Relaxed structures: YCd4SbO4

Hydrostatic pressure was applied to YCd4SbO4. The atoms and the lattice relaxed at each pressure.

YCd4SbO4 (P4/mmm), at 2.5 GPa, relaxed in PBE:
{"group": "P4/mmm", "cell": {"a": 4.706, "c": 8.082}, "sites": [["Cd", "4i", 0, 0.5, 0.2183], ["O", "2e", 0, 0.5, 0.5], ["O", "2h", 0.5, 0.5, 0.2254], ["Sb", "1a", 0, 0, 0], ["Y", "1d", 0.5, 0.5, 0.5]]}

YCd4SbO4 (P4/mmm), at 5 GPa, relaxed in PBE:
{"group": "P4/mmm", "cell": {"a": 4.674, "c": 7.968}, "sites": [["Cd", "4i", 0, 0.5, 0.2163], ["O", "2e", 0, 0.5, 0.5], ["O", "2h", 0.5, 0.5, 0.2221], ["Sb", "1a", 0, 0, 0], ["Y", "1d", 0.5, 0.5, 0.5]]}

YCd4SbO4 (P4/mmm), at 7.5 GPa, relaxed in PBE:
{"group": "P4/mmm", "cell": {"a": 4.644, "c": 7.88}, "sites": [["Cd", "4i", 0, 0.5, 0.215], ["O", "2e", 0, 0.5, 0.5], ["O", "2h", 0.5, 0.5, 0.2195], ["Sb", "1a", 0, 0, 0], ["Y", "1d", 0.5, 0.5, 0.5]]}
